Relaxed crystal structures

LiScIrH6 (F-43m), relaxed in r2SCAN:
{"group": "F-43m", "cell": {"a": 6.646}, "sites": [["Ir", "4a", 0, 0, 0], ["Li", "4c", 0.25, 0.25, 0.25], ["Sc", "4d", 0.75, 0.75, 0.75], ["H", "24f", 0.2539, 0, 0]]}

NaScIrH6 (F-43m), relaxed in r2SCAN:
{"group": "F-43m", "cell": {"a": 6.838}, "sites": [["Ir", "4a", 0, 0, 0], ["Na", "4c", 0.25, 0.25, 0.25], ["Sc", "4d", 0.75, 0.75, 0.75], ["H", "24f", 0.2469, 0, 0]]}

Sc2TcH6 (Fm-3m), relaxed in r2SCAN:
{"group": "Fm-3m", "cell": {"a": 6.715}, "sites": [["Tc", "4a", 0, 0, 0], ["Sc", "8c", 0.25, 0.25, 0.25], ["H", "24e", 0.2593, 0, 0]]}

ScRuZnH6 (F-43m), relaxed in r2SCAN:
{"group": "F-43m", "cell": {"a": 6.56}, "sites": [["Ru", "4a", 0, 0, 0], ["Zn", "4c", 0.25, 0.25, 0.25], ["Sc", "4d", 0.75, 0.75, 0.75], ["H", "24f", 0.2595, 0, 0]]}

ScHf2NbN4 (Cmmm), relaxed in r2SCAN:
{"group": "Cmmm", "cell": {"a": 8.961, "b": 6.36, "c": 3.162}, "sites": [["Sc", "2a", 0, 0, 0], ["Nb", "2b", 0.5, 0, 0], ["Hf", "4f", 0.25, 0.25, 0.5], ["N", "4g", 0.2476, 0, 0], ["N", "4j", 0, 0.2469, 0.5]]}

ScNb4C4N (I4/mmm), relaxed in r2SCAN:
{"group": "I4/mmm", "cell": {"a": 3.167, "c": 22.44}, "sites": [["Sc", "2a", 0, 0, 0], ["N", "2b", 0, 0, 0.5], ["C", "4e", 0, 0, 0.101], ["Nb", "4e", 0, 0, 0.2007], ["C", "4e", 0, 0, 0.3005], ["Nb", "4e", 0, 0, 0.399]]}

ScNb4C4N (I4/mmm), relaxed in PBEsol:
{"group": "I4/mmm", "cell": {"a": 3.146, "c": 22.249}, "sites": [["Sc", "2a", 0, 0, 0], ["N", "2b", 0, 0, 0.5], ["C", "4e", 0, 0, 0.1008], ["Nb", "4e", 0, 0, 0.2005], ["C", "4e", 0, 0, 0.3005], ["Nb", "4e", 0, 0, 0.3995]]}

ScMoC2 (R-3m), relaxed in PBEsol:
{"group": "R-3m", "cell": {"a": 3.094, "c": 15.676}, "sites": [["Sc", "3a", 0, 0, 0], ["Mo", "3b", 0, 0, 0.5], ["C", "6c", 0, 0, 0.2445]]}

LiScRhH6 (F-43m), relaxed in r2SCAN:
{"group": "F-43m", "cell": {"a": 6.581}, "sites": [["Rh", "4a", 0, 0, 0], ["Li", "4c", 0.25, 0.25, 0.25], ["Sc", "4d", 0.75, 0.75, 0.75], ["H", "24f", 0.255, 0, 0]]}

ScNbMoC3 (P3m1), relaxed in PBEsol:
{"group": "P3m1", "cell": {"a": 3.13, "c": 7.746}, "sites": [["Sc", "1a", 0, 0, 0], ["C", "1b", "1/3", "2/3", 0.1762], ["Mo", "1c", "2/3", "1/3", 0.3335], ["C", "1a", 0, 0, 0.4905], ["Nb", "1b", "1/3", "2/3", 0.6567], ["C", "1c", "2/3", "1/3", 0.8173]]}

ScWC2 (I41/amd), relaxed in PBEsol:
{"group": "I4_1/amd", "origin": 2, "cell": {"a": 4.393, "c": 8.898}, "sites": [["Sc", "4a", 0, 0.75, 0.125], ["W", "4b", 0, 0.25, 0.375], ["C", "8e", 0, 0.25, 0.1294]]}

ScNb4C4N (P4/nmm), relaxed in r2SCAN:
{"group": "P4/nmm", "origin": 2, "cell": {"a": 3.166, "c": 22.471}, "sites": [["Sc", "2c", 0.25, 0.25, 0.0495], ["C", "2c", 0.25, 0.25, 0.1505], ["Nb", "2c", 0.25, 0.25, 0.2495], ["C", "2c", 0.25, 0.25, 0.3504], ["Nb", "2c", 0.25, 0.25, 0.4508], ["C", "2c", 0.25, 0.25, 0.5505], ["Nb", "2c", 0.25, 0.25, 0.6504], ["C", "2c", 0.25, 0.25, 0.7496], ["Nb", "2c", 0.25, 0.25, 0.8484], ["N", "2c", 0.25, 0.25, 0.9496]]}

ScNb4C4N (P3m1), relaxed in r2SCAN:
{"group": "P3m1", "cell": {"a": 3.137, "c": 13.214}, "sites": [["Sc", "1a", 0, 0, 0], ["N", "1b", "1/3", "2/3", 0.0991], ["Nb", "1c", "2/3", "1/3", 0.2026], ["C", "1b", "1/3", "2/3", 0.2994], ["Nb", "1a", 0, 0, 0.4019], ["C", "1b", "1/3", "2/3", 0.5029], ["Nb", "1c", "2/3", "1/3", 0.6016], ["C", "1a", 0, 0, 0.6989], ["Nb", "1b", "1/3", "2/3", 0.7982], ["C", "1c", "2/3", "1/3", 0.8943]]}
